Relaxed crystal structures

Sr5P8 (C2/m), relaxed in r2SCAN:
{"group": "C2/m", "cell": {"a": 7.252, "b": 12.458, "c": 7.862, "beta": 108.22}, "sites": [["Sr", "2a", 0, 0, 0], ["Sr", "4g", 0, 0.3243, 0], ["Sr", "4h", 0, 0.1653, 0.5], ["P", "4i", 0.2901, 0, 0.7381], ["P", "4i", 0.4479, 0, 0.3396], ["P", "8j", 0.2241, 0.3533, 0.7354]]}
